Relaxed structures: P-3m1 SrMg2N2(0001) on P63/mmc MoSe2(0001)

7 cells of SrMg2N2(0001) on 9 of MoSe2(0001), with [41-50] along [11-20]; the film is strained by +4.2% and +4.2% in the plane and −2.1% along its normal. The learned potential PET-MAD placed the film on the substrate, for up to three pairs of terminations. DFT then relaxed up to 6 Å on each side of the interface, with the rest of the substrate held and the rest of the film rigid, and the same atoms of each slab alone.

The interface (42 Mg, 36 Mo, 42 N, 72 Se and 21 Sr atoms), relaxed in r2SCAN+rVV10:
213
Lattice="9.9299 0 0 -4.9649 8.5995 0 0 0 56" pbc="T T F"
Se 1.66 0.955 6.635
Se 4.97 0.955 6.635
Se 8.28 0.955 6.635
Se 0.005 3.822 6.635
Se 3.315 3.822 6.635
Se 6.625 3.822 6.635
Se -1.65 6.688 6.635
Se 1.66 6.688 6.635
Se 4.97 6.688 6.635
Mo 0.003 1.91 8.29
Mo 3.313 1.91 8.29
Mo 6.623 1.91 8.29
Mo -1.652 4.777 8.29
Mo 1.658 4.777 8.29
Mo 4.968 4.777 8.29
Mo -3.307 7.643 8.29
Mo 0.003 7.643 8.29
Mo 3.313 7.643 8.29
Se 1.657 0.954 9.939
Se 4.967 0.954 9.939
Se 8.277 0.954 9.939
Se 0.002 3.82 9.939
Se 3.312 3.82 9.939
Se 6.622 3.82 9.939
Se -1.653 6.687 9.939
Se 1.657 6.687 9.939
Se 4.967 6.687 9.939
Se 0 1.911 13.223
Se 3.31 1.911 13.223
Se 6.62 1.911 13.223
Se -1.655 4.777 13.223
Se 1.655 4.777 13.223
Se 4.965 4.777 13.223
Se -3.31 7.644 13.223
Se 0 7.644 13.223
Se 3.31 7.644 13.223
Mo 1.655 0.956 14.883
Mo 4.965 0.956 14.883
Mo 8.275 0.956 14.883
Mo 0 3.822 14.883
Mo 3.31 3.822 14.883
Mo 6.62 3.822 14.883
Mo -1.655 6.689 14.883
Mo 1.655 6.689 14.883
Mo 4.965 6.689 14.883
Se 0 1.911 16.542
Se 3.31 1.911 16.542
Se 6.62 1.911 16.542
Se -1.655 4.777 16.542
Se 1.655 4.777 16.542
Se 4.965 4.777 16.542
Se -3.31 7.644 16.542
Se 0 7.644 16.542
Se 3.31 7.644 16.542
Se 1.655 0.956 19.786
Se 4.965 0.956 19.786
Se 8.275 0.956 19.786
Se 0 3.822 19.786
Se 3.31 3.822 19.786
Se 6.62 3.822 19.786
Se -1.655 6.689 19.786
Se 1.655 6.689 19.786
Se 4.965 6.689 19.786
Mo 0 1.911 21.446
Mo 3.31 1.911 21.446
Mo 6.62 1.911 21.446
Mo -1.655 4.777 21.446
Mo 1.655 4.777 21.446
Mo 4.965 4.777 21.446
Mo -3.31 7.644 21.446
Mo 0 7.644 21.446
Mo 3.31 7.644 21.446
Se 1.655 0.956 23.105
Se 4.965 0.956 23.105
Se 8.275 0.956 23.105
Se 0 3.822 23.105
Se 3.31 3.822 23.105
Se 6.62 3.822 23.105
Se -1.655 6.689 23.105
Se 1.655 6.689 23.105
Se 4.965 6.689 23.105
Se -0.005 1.911 26.324
Se 3.299 1.906 26.314
Se 6.618 1.898 26.324
Se -1.667 4.769 26.323
Se 1.644 4.781 26.315
Se 4.954 4.761 26.314
Se -3.313 7.633 26.314
Se -0.002 7.64 26.314
Se 3.317 7.638 26.316
Mo 1.652 0.945 27.971
Mo 4.953 0.948 27.971
Mo 8.279 0.943 27.98
Mo -0.006 3.828 27.979
Mo 3.292 3.818 27.969
Mo 6.604 3.809 27.978
Mo -1.657 6.685 27.97
Mo 1.658 6.692 27.969
Mo 4.967 6.669 27.969
Se 0.006 1.91 29.63
Se 3.298 1.899 29.643
Se 6.61 1.89 29.631
Se -1.673 4.78 29.633
Se 1.643 4.789 29.638
Se 4.948 4.759 29.637
Se -3.305 7.635 29.643
Se -0.007 7.643 29.644
Se 3.323 7.633 29.637
Mg 6.744 1.23 32.379
Mg 0.359 2.419 32.381
Mg 3.922 3.659 32.377
Mg -2.44 4.894 32.377
Mg 1.071 6.125 32.375
Mg 4.621 7.363 32.375
Mg -1.761 8.578 32.37
N 1.074 0.39 32.986
N 4.628 1.622 32.985
N 8.173 2.849 32.999
N 1.795 4.065 32.983
N 5.339 5.316 32.981
N -1.047 6.532 32.985
N 2.483 7.761 32.983
Sr 8.874 0.8 34.686
Sr 2.496 2.025 34.683
Sr 6.048 3.264 34.686
Sr -0.335 4.481 34.685
Sr 3.206 5.715 34.681
Sr -3.176 6.942 34.681
Sr 0.368 8.174 34.682
N 6.753 1.211 36.421
N 0.37 2.438 36.421
N 3.916 3.668 36.42
N -2.467 4.896 36.421
N 1.08 6.123 36.42
N 4.624 7.352 36.42
N -1.758 8.581 36.42
Mg 1.079 0.39 36.98
Mg 4.626 1.62 36.98
Mg 8.172 2.848 36.981
Mg 1.79 4.076 36.98
Mg 5.334 5.306 36.98
Mg -1.049 6.533 36.979
Mg 2.497 7.761 36.98
Mg 6.753 1.21 38.585
Mg 0.37 2.439 38.585
Mg 3.916 3.667 38.585
Mg -2.467 4.896 38.585
Mg 1.079 6.124 38.585
Mg 4.625 7.353 38.585
Mg -1.758 8.581 38.585
N 1.079 0.391 39.146
N 4.625 1.619 39.146
N 8.172 2.848 39.146
N 1.788 4.076 39.146
N 5.335 5.305 39.146
N -1.049 6.533 39.146
N 2.498 7.762 39.146
Sr 8.881 0.8 40.887
Sr 2.497 2.029 40.887
Sr 6.044 3.257 40.887
Sr -0.34 4.486 40.887
Sr 3.207 5.714 40.887
Sr -3.177 6.943 40.887
Sr 0.369 8.171 40.887
N 6.753 1.211 42.623
N 0.369 2.44 42.623
N 3.916 3.668 42.623
N -2.468 4.897 42.623
N 1.079 6.125 42.623
N 4.625 7.354 42.623
N -1.758 8.582 42.623
Mg 1.08 0.391 43.186
Mg 4.626 1.62 43.186
Mg 8.173 2.848 43.186
Mg 1.789 4.077 43.186
Mg 5.335 5.305 43.186
Mg -1.048 6.534 43.186
Mg 2.498 7.762 43.186
Mg 6.753 1.21 44.786
Mg 0.37 2.439 44.786
Mg 3.916 3.667 44.786
Mg -2.467 4.896 44.786
Mg 1.079 6.124 44.786
Mg 4.625 7.353 44.786
Mg -1.758 8.581 44.786
N 1.081 0.393 45.342
N 4.627 1.622 45.342
N 8.173 2.85 45.342
N 1.79 4.079 45.342
N 5.336 5.307 45.342
N -1.047 6.536 45.342
N 2.499 7.764 45.342
Sr 8.88 0.807 47.082
Sr 2.497 2.035 47.082
Sr 6.043 3.264 47.082
Sr -0.34 4.492 47.082
Sr 3.206 5.721 47.082
Sr -3.177 6.949 47.082
Sr 0.369 8.178 47.082
N 6.753 1.208 48.813
N 0.37 2.436 48.813
N 3.916 3.665 48.813
N -2.467 4.893 48.813
N 1.079 6.122 48.813
N 4.626 7.35 48.813
N -1.758 8.579 48.813
Mg 1.079 0.388 49.376
Mg 4.625 1.617 49.376
Mg 8.172 2.845 49.376
Mg 1.788 4.074 49.376
Mg 5.335 5.302 49.376
Mg -1.049 6.53 49.376
Mg 2.497 7.759 49.376

The strained slab of P-3m1 SrMg2N2(0001) alone (42 Mg, 42 N and 21 Sr atoms), relaxed in r2SCAN+rVV10:
105
Lattice="9.9299 0 0 -4.9649 8.5995 0 0 0 30.24" pbc="T T F"
Mg 6.756 1.212 6.63
Mg 0.372 2.441 6.63
Mg 3.919 3.669 6.63
Mg -2.465 4.898 6.63
Mg 1.082 6.126 6.63
Mg 4.628 7.355 6.63
Mg -1.756 8.583 6.63
N 1.082 0.393 7.199
N 4.628 1.621 7.199
N 8.175 2.85 7.199
N 1.791 4.079 7.199
N 5.337 5.307 7.199
N -1.046 6.535 7.199
N 2.5 7.764 7.199
Sr 8.885 0.803 8.92
Sr 2.501 2.031 8.92
Sr 6.048 3.26 8.92
Sr -0.336 4.488 8.92
Sr 3.21 5.717 8.92
Sr -3.173 6.945 8.92
Sr 0.373 8.174 8.92
N 6.757 1.212 10.654
N 0.374 2.441 10.654
N 3.92 3.669 10.654
N -2.463 4.898 10.654
N 1.083 6.127 10.654
N 4.63 7.355 10.654
N -1.754 8.584 10.654
Mg 1.083 0.394 11.217
Mg 4.629 1.622 11.217
Mg 8.176 2.85 11.217
Mg 1.792 4.079 11.217
Mg 5.339 5.308 11.217
Mg -1.045 6.536 11.217
Mg 2.501 7.765 11.217
Mg 6.757 1.213 12.82
Mg 0.374 2.441 12.82
Mg 3.92 3.67 12.82
Mg -2.463 4.898 12.82
Mg 1.083 6.127 12.82
Mg 4.63 7.355 12.82
Mg -1.754 8.584 12.82
N 1.083 0.393 13.382
N 4.63 1.622 13.382
N 8.176 2.85 13.382
N 1.793 4.079 13.382
N 5.339 5.307 13.382
N -1.045 6.536 13.382
N 2.502 7.764 13.382
Sr 8.885 0.802 15.122
Sr 2.502 2.031 15.122
Sr 6.048 3.26 15.122
Sr -0.336 4.488 15.122
Sr 3.211 5.716 15.122
Sr -3.173 6.945 15.122
Sr 0.374 8.174 15.122
N 6.757 1.214 16.859
N 0.374 2.442 16.859
N 3.92 3.671 16.859
N -2.463 4.899 16.859
N 1.083 6.128 16.859
N 4.629 7.356 16.859
N -1.754 8.585 16.859
Mg 1.084 0.394 17.421
Mg 4.63 1.622 17.421
Mg 8.177 2.85 17.421
Mg 1.793 4.079 17.421
Mg 5.34 5.308 17.421
Mg -1.044 6.536 17.421
Mg 2.503 7.764 17.421
Mg 6.757 1.213 19.022
Mg 0.374 2.441 19.022
Mg 3.92 3.67 19.022
Mg -2.463 4.898 19.022
Mg 1.083 6.127 19.022
Mg 4.63 7.355 19.022
Mg -1.754 8.584 19.022
N 1.085 0.396 19.577
N 4.631 1.624 19.577
N 8.178 2.853 19.577
N 1.794 4.081 19.577
N 5.34 5.309 19.577
N -1.043 6.538 19.577
N 2.503 7.766 19.577
Sr 8.885 0.809 21.317
Sr 2.501 2.038 21.317
Sr 6.048 3.266 21.317
Sr -0.336 4.495 21.317
Sr 3.21 5.723 21.317
Sr -3.173 6.952 21.317
Sr 0.373 8.18 21.317
N 6.758 1.21 23.048
N 0.374 2.439 23.048
N 3.921 3.667 23.048
N -2.463 4.896 23.048
N 1.083 6.124 23.048
N 4.63 7.353 23.048
N -1.754 8.581 23.048
Mg 1.083 0.39 23.611
Mg 4.63 1.619 23.611
Mg 8.176 2.847 23.611
Mg 1.792 4.076 23.611
Mg 5.339 5.304 23.611
Mg -1.045 6.533 23.611
Mg 2.502 7.761 23.611
